Relaxed point defects in C6B25N25 (Imm2)

Each is one defect in a periodic cell, named by the atoms that it adds and removes. Nearby atoms may have rearranged, and its site needn't be the most stable one. Unless it was free, the lattice is the bulk crystal's, which may come from another functional.

One C vacancy (B50C11N50, charge -1, atomic moments summing to 0.5 μB), loosely relaxed in r2SCAN+rVV10:
111
Lattice="0 0 -8.6452 -8.7427 6.498 2.1613 8.7427 6.498 -2.1613" pbc="T T T"
B 3.745 3.218 -9.357
B 3.744 9.777 -9.358
N 3.805 6.497 -9.33
N 6.362 6.497 -9.295
B 2.531 6.495 -8.629
B 5.076 6.495 -8.592
C 7.628 6.496 -8.629
N -1.25 3.23 -7.914
N 1.249 3.224 -7.915
N 3.747 3.225 -7.915
N -1.25 9.764 -7.913
N 1.248 9.772 -7.914
N 3.747 9.77 -7.915
B -2.498 3.246 -7.195
B 0 3.222 -7.194
B 2.496 3.22 -7.195
N -4.973 6.5 -7.242
N -2.498 6.499 -7.242
N 0.011 6.498 -7.211
N 2.537 6.497 -7.184
N 5.068 6.497 -7.155
C 7.682 6.499 -7.213
B -2.498 9.75 -7.195
B 0 9.773 -7.193
B 2.496 9.775 -7.195
B -6.208 6.498 -6.542
B -3.742 6.499 -6.519
B -1.252 6.498 -6.505
B 1.268 6.496 -6.482
B 3.798 6.495 -6.455
B 6.347 6.496 -6.447
N -2.499 3.246 -5.754
N -0.001 3.24 -5.754
N 2.497 3.226 -5.755
N -2.498 9.75 -5.753
N -0.001 9.755 -5.753
N 2.496 9.769 -5.755
C -8.643 6.498 -5.067
N -6.228 6.498 -5.133
N -3.749 6.5 -5.079
N -1.254 6.499 -5.056
B -1.248 3.229 -5.033
B 1.247 3.214 -5.033
B 3.744 3.213 -5.033
B -3.747 3.263 -5.033
N 1.267 6.497 -5.036
N 3.797 6.496 -5.011
N 6.33 6.497 -4.993
B -3.747 9.733 -5.033
B -1.248 9.766 -5.032
B 1.247 9.78 -5.032
B 3.744 9.781 -5.034
C -7.372 6.496 -4.387
B -5.006 6.5 -4.361
B -2.521 6.5 -4.337
B -0.003 6.497 -4.328
B 2.524 6.495 -4.307
B 5.053 6.495 -4.274
C 7.564 6.497 -4.318
N -1.25 3.233 -3.592
N 1.248 3.218 -3.592
N 3.747 3.22 -3.593
N -3.748 3.261 -3.593
N -3.748 9.733 -3.592
N -1.25 9.763 -3.591
N 1.248 9.779 -3.592
N 3.747 9.774 -3.593
N -5.218 6.503 -2.97
B -2.498 3.248 -2.873
B 0.001 3.212 -2.872
B 2.497 3.196 -2.874
N -2.591 6.5 -2.9
N -0.026 6.498 -2.885
N 2.511 6.497 -2.862
C 7.556 6.498 -2.902
B -2.498 9.748 -2.872
B 0 9.783 -2.871
B 2.497 9.8 -2.874
B -7.059 6.499 -2.837
N 5.026 6.496 -2.832
C -8.557 6.5 -2.15
B -3.941 6.5 -2.215
B -1.314 6.499 -2.183
B 1.239 6.496 -2.159
B 3.768 6.495 -2.13
B 6.289 6.495 -2.112
N -2.5 3.243 -1.431
N -0.001 3.221 -1.431
N 2.498 3.209 -1.431
N -2.499 9.752 -1.431
N -0.001 9.774 -1.43
N 2.497 9.786 -1.431
N -3.826 6.499 -0.767
B -1.249 3.22 -0.712
B 1.248 3.203 -0.711
B -3.749 3.266 -0.713
C -8.712 6.5 -0.743
N -6.356 6.495 -0.689
N -1.275 6.499 -0.74
N 1.264 6.497 -0.714
B -3.748 9.729 -0.712
B -1.248 9.774 -0.711
B 1.248 9.791 -0.711
B -2.554 6.499 -0.05
C -7.485 6.497 0.004
B -5.087 6.497 -0.038
B -0.008 6.497 -0.013
N -3.748 3.261 0.73
N -3.747 9.735 0.731
C -7.509 6.5 1.407
C -8.699 6.497 2.125

One C vacancy (B50C11N50, charge -3, atomic moments summing to 0.5 μB), loosely relaxed in r2SCAN+rVV10:
111
Lattice="0 0 -8.6452 -8.7427 6.498 2.1613 8.7427 6.498 -2.1613" pbc="T T T"
B 3.737 3.342 -9.392
N 6.257 6.446 -9.413
N 3.753 6.489 -9.378
B 3.734 9.727 -9.392
B 5.09 6.448 -8.698
B 2.521 6.481 -8.652
B -0.011 6.468 -8.62
N -1.282 3.255 -7.96
N 1.251 3.292 -7.958
N 3.744 3.34 -7.951
N 3.734 9.719 -7.948
N -1.256 9.785 -7.946
N 1.238 9.755 -7.947
C 0.058 1.105 -7.4
B -0.018 2.744 -7.261
B -2.498 3.207 -7.242
B 2.471 3.292 -7.243
N 5.149 6.425 -7.219
C 8.062 6.383 -7.151
N 0.003 6.48 -7.175
N 2.552 6.473 -7.203
B 2.488 9.739 -7.228
B -2.505 9.839 -7.228
B -0.011 9.784 -7.224
N -5.001 6.544 -7.112
N -2.52 6.465 -7.141
B 6.528 6.414 -6.569
B 3.869 6.442 -6.521
B 1.285 6.457 -6.482
B -3.77 6.48 -6.393
B -1.255 6.45 -6.443
B -6.237 6.7 -6.391
C -0.074 0.212 -6.218
N -0.011 3.135 -5.778
N -2.51 3.172 -5.789
N 2.488 3.23 -5.791
N -0.009 9.734 -5.786
N 2.484 9.72 -5.787
N -2.504 9.794 -5.786
B -3.747 3.189 -5.074
B -1.241 3.157 -5.074
B 1.218 3.182 -5.074
B 3.725 3.245 -5.074
N 3.808 6.444 -5.075
N 6.391 6.387 -5.084
B 1.235 9.723 -5.063
B 3.735 9.716 -5.069
B -3.756 9.806 -5.071
B -1.257 9.777 -5.066
N -1.277 6.445 -4.995
N 1.262 6.457 -5.035
N -6.288 6.65 -4.964
N -3.813 6.44 -4.945
C -7.577 6.938 -4.51
B 5.082 6.445 -4.363
B -2.549 6.428 -4.258
B -0.006 6.447 -4.301
B 2.539 6.453 -4.338
C 7.588 6.453 -4.325
B -5.103 6.462 -4.198
N -3.762 3.209 -3.628
N -1.262 3.232 -3.621
N 1.238 3.252 -3.621
N 3.739 3.259 -3.628
N -1.26 9.727 -3.622
N 1.235 9.652 -3.621
N 3.728 9.715 -3.627
N -3.757 9.758 -3.627
C 7.525 6.735 -2.954
B -2.507 3.238 -2.907
B -0.012 3.244 -2.894
B 2.483 3.281 -2.907
N -0.038 6.462 -2.856
N 2.491 6.467 -2.892
N 4.997 6.489 -2.932
B -0.012 9.713 -2.902
B 2.482 9.699 -2.905
B -2.51 9.757 -2.907
N -5.216 6.352 -2.764
N -2.593 6.425 -2.816
C 0.121 12.813 -2.763
B 1.237 6.47 -2.155
B 3.764 6.477 -2.18
B -3.901 6.394 -2.094
B -1.309 6.449 -2.122
B 6.235 6.579 -2.139
C -8.271 6.229 -1.961
B -6.605 6.332 -1.991
N -2.522 3.295 -1.471
N -0.013 3.306 -1.461
N 2.495 3.346 -1.471
N -0.014 9.713 -1.46
N 2.481 9.717 -1.463
N -2.507 9.761 -1.464
B -3.761 3.252 -0.745
B -1.269 3.274 -0.729
B 1.242 3.311 -0.73
N -3.805 6.426 -0.651
N -1.284 6.468 -0.678
N 1.239 6.49 -0.709
B 1.234 9.741 -0.743
B -3.759 9.786 -0.745
B -1.26 9.773 -0.739
N -6.306 6.369 -0.555
C -0.044 0.486 -0.083
B -5.041 6.453 0.099
B -2.539 6.452 0.054
C -7.481 6.442 0.181
N -3.771 3.261 0.695
N -3.753 9.811 0.694
C -7.529 6.769 1.504

One N vacancy (B50C12N49, charge +1), loosely relaxed in r2SCAN+rVV10:
111
Lattice="0 0 -8.6452 -8.7427 6.498 2.1613 8.7427 6.498 -2.1613" pbc="T T T"
B 3.737 3.243 -9.377
N 3.768 6.497 -9.353
N 6.286 6.524 -9.361
B 3.749 9.751 -9.371
C 7.523 6.53 -8.699
B 0 6.478 -8.633
B 2.509 6.487 -8.633
B 5.018 6.506 -8.627
N -1.234 3.213 -7.892
N 1.232 3.213 -7.892
N 3.735 3.241 -7.931
N -1.253 9.759 -7.928
N 1.255 9.76 -7.927
N 3.768 9.752 -7.929
C 0.001 0.038 -7.283
C 7.528 6.536 -7.285
B -2.504 3.226 -7.213
B -0.001 3.197 -7.195
B 2.502 3.224 -7.214
N -4.994 6.509 -7.191
N -2.5 6.482 -7.191
N 0 6.464 -7.189
N 2.5 6.481 -7.191
N 4.994 6.507 -7.19
B -2.501 9.757 -7.209
B 0.001 9.763 -7.207
B 2.505 9.758 -7.209
B -6.244 6.517 -6.491
B -3.746 6.497 -6.471
B -1.251 6.48 -6.471
B 1.251 6.479 -6.471
B 3.746 6.493 -6.471
B 6.244 6.514 -6.49
N -2.453 3.225 -5.773
N 2.451 3.222 -5.774
N -2.506 9.757 -5.767
N 0.001 9.755 -5.766
N 2.506 9.76 -5.769
B -1.234 3.199 -5.052
B 1.232 3.195 -5.052
B -3.731 3.242 -5.042
B 3.729 3.238 -5.042
N -6.287 6.53 -5.038
N -3.767 6.496 -5.03
N -1.254 6.469 -5.029
N 1.254 6.47 -5.029
N 3.767 6.492 -5.03
N 6.286 6.515 -5.039
B -3.751 9.749 -5.048
B -1.25 9.763 -5.048
B 1.25 9.765 -5.046
B 3.749 9.753 -5.047
C -0.001 0.035 -4.415
C -7.523 6.533 -4.375
C 7.524 6.52 -4.376
B -5.018 6.51 -4.305
B -2.508 6.487 -4.309
B 0 6.48 -4.308
B 2.509 6.485 -4.31
B 5.018 6.501 -4.304
N -3.731 3.243 -3.607
N -1.221 3.214 -3.632
N 1.219 3.212 -3.632
N 3.728 3.238 -3.607
N -3.77 9.749 -3.606
N -1.258 9.76 -3.606
N 1.25 9.762 -3.604
N 3.757 9.755 -3.607
C 0 0.032 -2.96
C -7.529 6.541 -2.961
C 7.528 6.524 -2.963
B -2.49 3.232 -2.893
B -0.001 3.209 -2.873
B 2.487 3.228 -2.893
N -4.994 6.512 -2.868
N -2.5 6.485 -2.868
N 0 6.474 -2.867
N 2.5 6.484 -2.868
N 4.994 6.504 -2.867
B -2.507 9.755 -2.886
B -0.005 9.763 -2.884
B 2.499 9.759 -2.886
B -6.243 6.519 -2.167
B 6.245 6.512 -2.168
B -3.745 6.498 -2.148
B -1.25 6.484 -2.148
B 1.25 6.483 -2.148
B 3.746 6.495 -2.149
N -2.481 3.234 -1.445
N -0.002 3.224 -1.438
N 2.477 3.231 -1.445
N -2.509 9.755 -1.445
N -0.003 9.752 -1.444
N 2.503 9.759 -1.444
B -3.741 3.245 -0.731
B -1.241 3.215 -0.716
B 1.237 3.214 -0.716
N -6.287 6.521 -0.716
N -3.767 6.498 -0.708
N -1.254 6.478 -0.706
N 1.255 6.477 -0.706
B -3.753 9.748 -0.724
B -1.252 9.762 -0.725
B 1.247 9.762 -0.724
C -0.001 0.029 -0.094
C -7.524 6.523 -0.052
B -5.018 6.506 0.018
B -2.508 6.489 0.012
N -3.736 3.243 0.716
N -3.759 9.751 0.716
C -7.529 6.527 1.361

One N vacancy (B50C12N49, charge -1), loosely relaxed in r2SCAN+rVV10:
111
Lattice="0 0 -8.6452 -8.7427 6.498 2.1613 8.7427 6.498 -2.1613" pbc="T T T"
B 3.742 3.231 -9.367
N 3.772 6.499 -9.367
N 6.314 6.495 -9.365
B 3.742 9.769 -9.367
C 7.569 6.495 -8.703
B 2.506 6.498 -8.645
B 5.033 6.495 -8.64
N -1.253 3.241 -7.928
N 1.245 3.236 -7.929
N 3.74 3.235 -7.93
N -1.252 9.753 -7.927
N 1.245 9.763 -7.928
N 3.741 9.767 -7.929
C 7.555 6.496 -7.292
B -0.003 3.233 -7.208
B 2.495 3.226 -7.21
B -2.501 3.259 -7.206
N -0.009 6.503 -7.203
N 2.491 6.5 -7.201
N 5 6.495 -7.202
B -2.5 9.733 -7.205
B -0.003 9.762 -7.207
B 2.495 9.775 -7.209
N -4.956 6.495 -7.099
N -2.523 6.512 -7.111
B -6.232 6.498 -6.491
B -1.257 6.504 -6.467
B 1.233 6.499 -6.479
B 3.744 6.496 -6.486
B 6.26 6.489 -6.502
B -3.743 6.502 -6.244
N -0.003 3.244 -5.768
N 2.495 3.229 -5.767
N -2.501 3.256 -5.767
N -2.5 9.729 -5.767
N -0.003 9.749 -5.766
N 2.494 9.772 -5.767
C -8.691 6.5 -5.132
N -6.199 6.507 -5.052
B -1.253 3.247 -5.049
B 1.245 3.228 -5.049
B 3.744 3.226 -5.048
B -3.75 3.306 -5.046
N -1.328 6.497 -5.04
N 1.215 6.498 -5.034
N 3.757 6.496 -5.042
N 6.295 6.489 -5.05
B -3.751 9.681 -5.047
B -1.253 9.741 -5.048
B 1.245 9.768 -5.047
B 3.744 9.77 -5.047
C -7.445 6.502 -4.38
B -4.832 6.53 -4.403
B -2.675 6.474 -4.399
C 7.545 6.491 -4.383
B -0.066 6.495 -4.313
B 2.484 6.495 -4.323
B 5.021 6.49 -4.319
N -1.254 3.25 -3.606
N 1.245 3.238 -3.606
N 3.744 3.24 -3.604
N -3.752 3.259 -3.602
N -3.751 9.73 -3.603
N -1.253 9.74 -3.605
N 1.245 9.757 -3.605
N 3.743 9.759 -3.604
C -7.476 6.503 -2.964
C 7.547 6.493 -2.972
B -0.005 3.237 -2.886
B 2.493 3.238 -2.886
B -2.503 3.257 -2.886
N -4.931 6.514 -2.913
N -2.554 6.489 -2.911
N -0.03 6.494 -2.868
N 2.489 6.497 -2.879
N 5.004 6.493 -2.878
B -2.503 9.734 -2.886
B -0.005 9.755 -2.885
B 2.493 9.762 -2.885
C -8.703 6.496 -2.271
B -6.178 6.504 -2.185
B -1.301 6.494 -2.171
B 1.231 6.495 -2.159
B 3.747 6.495 -2.164
B 6.263 6.492 -2.174
B -3.745 6.501 -2.127
N -2.503 3.247 -1.443
N -0.005 3.246 -1.445
N 2.493 3.244 -1.446
N -2.502 9.746 -1.443
N -0.004 9.748 -1.444
N 2.493 9.757 -1.445
C -8.717 6.496 -0.813
B -1.252 3.237 -0.724
B 1.243 3.231 -0.725
B -3.75 3.26 -0.722
N -6.241 6.5 -0.702
N -3.764 6.502 -0.674
N -1.289 6.502 -0.702
N 1.244 6.499 -0.716
B -3.749 9.737 -0.722
B -1.252 9.756 -0.723
B 1.244 9.766 -0.724
C -7.499 6.495 -0.065
B -0.021 6.501 0
B -4.985 6.498 0.086
B -2.532 6.504 0.074
N -3.751 3.261 0.719
N -3.751 9.735 0.718
C -7.501 6.498 1.352
C -8.717 6.495 2.061

One interstitial B atom (B51C12N50, charge +1), loosely relaxed in r2SCAN+rVV10:
113
Lattice="0 0 -8.6452 -8.7427 6.498 2.1613 8.7427 6.498 -2.1613" pbc="T T T"
B 3.747 3.314 -9.384
N 6.247 6.402 -9.382
N 3.76 6.552 -9.355
B 3.75 9.761 -9.382
C 7.508 6.027 -8.761
B 0.001 6.497 -8.637
B 2.505 6.538 -8.637
B 5.015 6.482 -8.638
N -1.248 9.588 -7.962
N -1.246 3.229 -7.939
N 1.26 3.266 -7.938
N 3.768 3.374 -7.94
N 1.245 9.744 -7.942
N 3.74 9.788 -7.937
B -2.491 9.741 -7.277
B -0.002 9.741 -7.276
C 0.027 12.88 -7.305
B -2.494 3.235 -7.221
B 0.004 3.232 -7.219
B 2.501 3.309 -7.217
C 7.525 6.075 -7.206
N -4.989 6.547 -7.191
N -2.498 6.517 -7.195
N 0 6.52 -7.194
N 2.497 6.545 -7.195
N 4.994 6.452 -7.186
B 2.499 9.82 -7.221
B 6.229 6.381 -6.464
B -6.239 6.54 -6.484
B -3.745 6.529 -6.475
B -1.249 6.507 -6.478
B 1.25 6.53 -6.474
B 3.743 6.527 -6.474
N -2.499 3.241 -5.778
N 0.004 3.241 -5.778
N 2.507 3.293 -5.778
N 2.479 9.887 -5.779
N -2.431 9.988 -5.794
N -0.065 9.988 -5.793
B -1.246 11.194 -5.81
B -1.246 3.23 -5.059
B -3.746 3.274 -5.059
B 1.249 3.251 -5.056
B 3.747 3.279 -5.06
B 3.744 9.825 -5.057
N -6.284 6.533 -5.035
N -3.767 6.547 -5.033
N -1.258 6.535 -5.034
N 1.25 6.543 -5.032
N 6.281 6.485 -5.028
N 3.763 6.551 -5.034
B -1.246 9.589 -4.987
B -3.754 9.918 -5.047
B 1.258 9.934 -5.043
C -7.537 6.457 -4.396
C 7.525 6.452 -4.358
C 0.036 12.873 -4.376
B -5.018 6.546 -4.302
B -2.512 6.513 -4.309
B -0.001 6.509 -4.312
B 2.506 6.549 -4.315
B 5.011 6.543 -4.303
N -1.251 3.232 -3.618
N 1.253 3.25 -3.615
N 3.752 3.243 -3.621
N -3.756 3.284 -3.618
N -1.246 9.476 -3.594
N -3.73 9.795 -3.625
N 1.237 9.785 -3.624
N 3.741 9.809 -3.618
C 7.527 6.43 -2.961
C -7.531 6.464 -2.951
B -0.001 3.235 -2.895
B -2.5 3.253 -2.898
B 2.498 3.258 -2.898
N -2.5 6.495 -2.87
N -0.001 6.491 -2.872
N -4.995 6.554 -2.865
N 2.495 6.551 -2.874
N 4.984 6.562 -2.873
B -2.503 9.621 -2.889
B 0.013 9.619 -2.886
B 2.5 9.78 -2.898
C 0.012 12.965 -2.947
B -6.248 6.544 -2.161
B -3.748 6.516 -2.151
B -1.25 6.478 -2.151
B 1.249 6.511 -2.152
B 6.23 6.47 -2.169
B 3.74 6.559 -2.151
N 0.004 3.247 -1.455
N -2.499 3.25 -1.458
N 2.507 3.281 -1.454
N -2.5 9.616 -1.461
N 0.007 9.607 -1.458
N 2.497 9.743 -1.459
B -1.246 9.584 -0.759
B -1.247 3.231 -0.736
B -3.744 3.27 -0.736
B 1.249 3.259 -0.734
N -6.284 6.539 -0.71
N -3.766 6.517 -0.71
N -1.254 6.485 -0.709
N 1.252 6.517 -0.71
B -3.748 9.699 -0.746
B 1.255 9.702 -0.745
C 0.013 12.948 -0.093
C -7.513 6.522 -0.042
B -5.014 6.534 0.02
B -2.508 6.497 0.007
N -3.748 3.257 0.705
N -3.74 9.747 0.702
C -7.515 6.525 1.365

One interstitial B atom (B51C12N50, charge +3), loosely relaxed in r2SCAN+rVV10:
113
Lattice="0 0 -8.6452 -8.7427 6.498 2.1613 8.7427 6.498 -2.1613" pbc="T T T"
B 3.737 3.25 -9.38
B 3.734 9.744 -9.365
N 3.762 6.466 -9.333
N 6.296 6.572 -9.333
C 7.517 6.652 -8.687
B -0.009 6.4 -8.626
B 2.502 6.408 -8.621
B 5.01 6.501 -8.603
N -1.249 3.251 -7.921
N 1.239 3.264 -7.946
N 3.723 3.254 -7.927
N 1.24 9.748 -7.923
N 3.741 9.743 -7.923
N -1.261 9.753 -7.924
C 0.001 0.196 -7.283
C 7.527 6.644 -7.258
B -2.513 3.249 -7.21
B -0.004 3.26 -7.239
B 2.48 3.265 -7.242
N -0.005 6.298 -7.172
N 2.49 6.303 -7.168
N -2.508 6.45 -7.177
N 4.986 6.456 -7.168
N -5.005 6.568 -7.18
B -0.01 9.749 -7.205
B 2.487 9.745 -7.203
B -2.504 9.75 -7.206
B 1.24 6.165 -6.503
B -1.269 6.351 -6.463
B 3.745 6.353 -6.455
B -3.756 6.514 -6.46
B 6.234 6.519 -6.466
B -6.252 6.632 -6.493
N -2.494 3.245 -5.765
N -0.014 9.737 -5.763
N 2.484 9.744 -5.761
N -2.515 9.751 -5.764
N 0.064 3.273 -5.73
N 2.411 3.263 -5.732
B 1.234 2.349 -5.065
B -3.755 9.749 -5.052
B -3.761 3.246 -5.04
B 3.756 3.249 -5.034
B -1.28 3.252 -5.03
B 1.239 4.127 -5.043
N 1.246 5.718 -5.016
N -1.264 6.297 -5.016
N 3.756 6.3 -5.009
N -3.78 6.538 -5.016
N 6.276 6.529 -5.019
N -6.306 6.734 -5.028
B -1.259 9.75 -5.042
B 1.233 9.749 -5.04
B 3.729 9.746 -5.041
C -0.035 0.306 -4.384
C 7.505 6.591 -4.36
C -7.527 6.823 -4.402
B -0.056 6.159 -4.274
B 2.543 6.159 -4.268
B -2.526 6.442 -4.291
B 5.013 6.445 -4.279
B -5.019 6.639 -4.291
N 1.236 3.242 -3.698
N -3.759 3.247 -3.601
N 3.74 3.243 -3.608
N -1.268 3.26 -3.605
N -3.775 9.747 -3.607
N 3.737 9.745 -3.601
N -1.267 9.752 -3.602
N 1.235 9.75 -3.599
C -0.019 0.208 -2.948
B -0.042 3.243 -2.887
B 2.514 3.239 -2.89
B -2.526 3.253 -2.874
N -0.007 6.296 -2.862
N 2.491 6.301 -2.856
N -2.512 6.458 -2.855
N -5.012 6.648 -2.854
C 7.519 6.573 -2.949
C -7.536 7.171 -2.947
B -2.506 9.749 -2.88
B 2.485 9.75 -2.88
B -0.014 9.755 -2.878
N 4.989 6.473 -2.846
B 6.241 6.537 -2.152
B 1.239 6.34 -2.128
B -1.267 6.418 -2.133
B 3.744 6.433 -2.127
B -3.756 6.532 -2.132
B -6.239 6.774 -2.146
N 2.48 3.245 -1.467
N -0.008 3.254 -1.464
N -2.507 3.249 -1.439
N -0.01 9.748 -1.439
N 2.49 9.747 -1.44
N -2.51 9.755 -1.442
B -3.762 3.247 -0.72
B -1.262 3.245 -0.73
B 1.235 3.245 -0.748
N -1.259 6.448 -0.694
N 1.25 6.395 -0.693
N -3.776 6.529 -0.696
N -6.297 6.674 -0.708
B -3.741 9.747 -0.717
B -1.254 9.757 -0.72
B 1.239 9.753 -0.719
C -0.007 0.124 -0.093
B -2.516 6.477 0.023
B -5.022 6.57 0.029
C -7.533 6.678 -0.046
N -3.753 3.241 0.722
N -3.762 9.753 0.72
C -7.536 6.648 1.361

One interstitial B atom (B51C12N50, charge -1), loosely relaxed in r2SCAN+rVV10:
113
Lattice="0 0 -8.6452 -8.7427 6.498 2.1613 8.7427 6.498 -2.1613" pbc="T T T"
B 3.728 3.255 -9.369
N 6.248 6.464 -9.357
B 3.726 9.834 -9.369
N 3.754 6.475 -9.337
C 7.528 6.657 -8.669
B -0.004 6.534 -8.618
B 2.501 6.509 -8.618
B 5.011 6.456 -8.619
N -1.265 3.346 -7.918
N 3.734 3.264 -7.928
N 1.241 3.353 -7.93
N -1.268 9.736 -7.927
N 1.227 9.751 -7.927
N 3.716 9.85 -7.929
C 0.041 12.957 -7.287
B 2.482 3.313 -7.206
B -2.522 3.395 -7.194
B -0.008 3.363 -7.192
C 7.512 6.19 -7.22
N 4.986 6.446 -7.169
N -4.983 6.501 -7.178
N -2.497 6.539 -7.183
N -0.001 6.544 -7.178
N 2.496 6.529 -7.177
B -2.514 9.734 -7.206
B -0.019 9.746 -7.206
B 2.476 9.786 -7.209
B -6.232 6.47 -6.474
B -3.738 6.517 -6.459
B -1.25 6.534 -6.458
B 1.247 6.534 -6.457
B 3.744 6.497 -6.456
B 6.235 6.334 -6.445
N 2.493 3.324 -5.766
N -2.544 3.424 -5.774
N 0.004 3.374 -5.769
N -2.514 9.716 -5.766
N -0.015 9.721 -5.765
N 2.479 9.758 -5.767
B -1.278 1.258 -5.416
B -1.283 2.918 -5.062
B 1.226 3.327 -5.054
B -3.763 3.363 -5.054
B 3.732 3.272 -5.046
N 6.278 6.392 -4.997
N -6.273 6.456 -5.025
N -3.764 6.524 -5.018
N -1.254 6.55 -5.019
N 1.249 6.537 -5.016
N 3.76 6.492 -5.013
B -3.761 9.739 -5.047
B -1.263 9.723 -5.047
B 1.233 9.737 -5.045
B 3.735 9.769 -5.05
C -7.522 6.437 -4.384
C 0.029 12.802 -4.366
C 7.524 6.397 -4.336
B -5.011 6.495 -4.289
B -2.503 6.524 -4.301
B -0.005 6.528 -4.297
B 2.503 6.513 -4.298
B 5.011 6.456 -4.282
N -3.766 3.287 -3.604
N -1.268 3.281 -3.583
N 1.232 3.267 -3.604
N 3.733 3.252 -3.603
N -3.759 9.743 -3.605
N -1.264 9.709 -3.604
N 1.233 9.719 -3.603
N 3.729 9.776 -3.605
B -2.5 3.304 -2.883
B -0.034 3.292 -2.884
B 2.473 3.258 -2.888
C -7.526 6.433 -2.936
C 7.528 6.449 -2.94
N -4.992 6.51 -2.852
N -2.5 6.531 -2.859
N -0.001 6.531 -2.855
N 2.494 6.512 -2.855
B -2.511 9.725 -2.885
B -0.016 9.719 -2.884
B 2.482 9.755 -2.886
C 0.014 12.862 -2.927
N 4.983 6.462 -2.85
B -6.247 6.478 -2.149
B -3.745 6.521 -2.139
B -1.251 6.527 -2.139
B 1.246 6.52 -2.134
B 3.738 6.485 -2.132
B 6.235 6.464 -2.141
N -2.516 3.338 -1.435
N -0.016 3.332 -1.436
N 2.484 3.268 -1.445
N -2.514 9.729 -1.444
N -0.018 9.72 -1.443
N 2.476 9.773 -1.445
B -3.762 3.33 -0.721
B -1.264 3.329 -0.71
B 1.23 3.31 -0.722
N -6.281 6.46 -0.696
N -3.765 6.524 -0.697
N -1.255 6.537 -0.697
N 1.248 6.527 -0.692
B -3.763 9.738 -0.723
B -1.265 9.736 -0.723
B 1.23 9.756 -0.723
C 0.013 12.943 -0.068
C -7.512 6.429 -0.024
B -5.012 6.496 0.034
B -2.507 6.531 0.022
N -3.773 3.377 0.716
N -3.763 9.734 0.718
C -7.512 6.444 1.383

One interstitial B atom (B51C12N50, charge -3), relaxed in r2SCAN+rVV10:
113
Lattice="0 0 -8.6452 -8.7427 6.498 2.1613 8.7427 6.498 -2.1613" pbc="T T T"
B 3.707 3.258 -9.362
B 3.714 9.719 -9.362
N 3.798 6.48 -9.338
N 6.316 6.512 -9.319
C 7.567 6.522 -8.65
B 0.038 6.463 -8.634
B 2.548 6.471 -8.628
B 5.067 6.493 -8.611
N -1.291 2.967 -7.899
N 1.207 3.108 -7.914
N 3.705 3.225 -7.916
N 3.71 9.767 -7.916
N -1.291 9.87 -7.89
N 1.21 9.854 -7.911
C 0.032 0.043 -7.259
C 7.566 6.529 -7.251
B -2.52 3.089 -7.198
B -0.055 3.072 -7.196
B 2.448 3.179 -7.2
N -4.943 6.52 -7.198
N -2.456 6.474 -7.197
N 0.038 6.464 -7.19
N 2.532 6.474 -7.183
N 5.024 6.498 -7.17
B -2.524 9.818 -7.192
B -0.054 9.847 -7.191
B 2.454 9.814 -7.199
B -6.223 6.547 -6.503
B -3.709 6.491 -6.479
B -1.212 6.468 -6.475
B 1.285 6.468 -6.468
B 3.783 6.486 -6.459
B 6.284 6.515 -6.451
N -0.04 3.187 -5.75
N 2.456 3.219 -5.757
N 2.459 9.789 -5.755
N -2.536 3.196 -5.75
N -2.539 9.756 -5.743
N -0.039 9.779 -5.744
B -1.286 3.148 -5.024
B -3.782 3.238 -5.033
B 1.205 3.189 -5.03
B 3.703 3.233 -5.034
N -6.239 6.523 -5.03
N -3.721 6.489 -5.036
N -1.216 6.471 -5.033
N 1.285 6.474 -5.026
N 3.789 6.491 -5.019
N 6.298 6.523 -5.019
B -3.788 9.738 -5.031
B -1.287 9.806 -5.02
B 1.208 9.802 -5.028
B 3.708 9.755 -5.034
C 0.052 0.054 -4.367
C -7.504 6.534 -4.365
B -4.99 6.503 -4.313
B -2.472 6.475 -4.314
B 0.034 6.47 -4.308
B 2.54 6.479 -4.301
B 5.055 6.501 -4.292
C 7.58 6.496 -4.287
N -1.289 3.109 -3.587
N -3.787 3.237 -3.592
N 1.21 3.205 -3.592
N 3.702 3.244 -3.595
N -3.791 9.734 -3.592
N 3.708 9.733 -3.594
N -1.288 9.837 -3.583
N 1.214 9.787 -3.589
C 0.075 0.095 -2.951
B -2.538 3.101 -2.857
B -0.036 3.071 -2.854
B 2.455 3.217 -2.872
C -7.479 6.541 -2.948
N -4.939 6.503 -2.874
N -2.454 6.471 -2.873
N 0.038 6.47 -2.868
N 2.53 6.478 -2.861
N 5.012 6.503 -2.854
C 7.534 7.267 -2.918
B -2.541 9.817 -2.854
B 2.46 9.772 -2.87
B -0.036 9.866 -2.851
B -6.2 6.532 -2.172
B -3.704 6.487 -2.155
B 6.31 6.503 -2.157
B -1.211 6.466 -2.149
B 1.286 6.469 -2.144
B 3.791 6.483 -2.142
N -2.555 2.973 -1.44
N -0.032 2.981 -1.435
N 2.459 3.227 -1.432
N 2.463 9.759 -1.43
N -2.556 9.87 -1.436
N -0.032 9.918 -1.429
B -1.124 12.125 -0.797
B -1.293 2.526 -0.71
B -3.774 3.105 -0.721
B 1.197 3.071 -0.721
N -3.712 6.489 -0.714
N -1.21 6.463 -0.709
N 1.29 6.467 -0.702
N -6.216 6.553 -0.725
B -3.78 9.813 -0.72
B 1.2 9.866 -0.717
B -1.314 10.311 -0.691
C -0.009 0.025 -0.105
B -4.971 6.519 0.011
B -2.463 6.474 0.006
C -7.458 6.581 -0.046
N -3.785 3.118 0.73
N -3.787 9.821 0.732
C -7.462 6.602 1.354
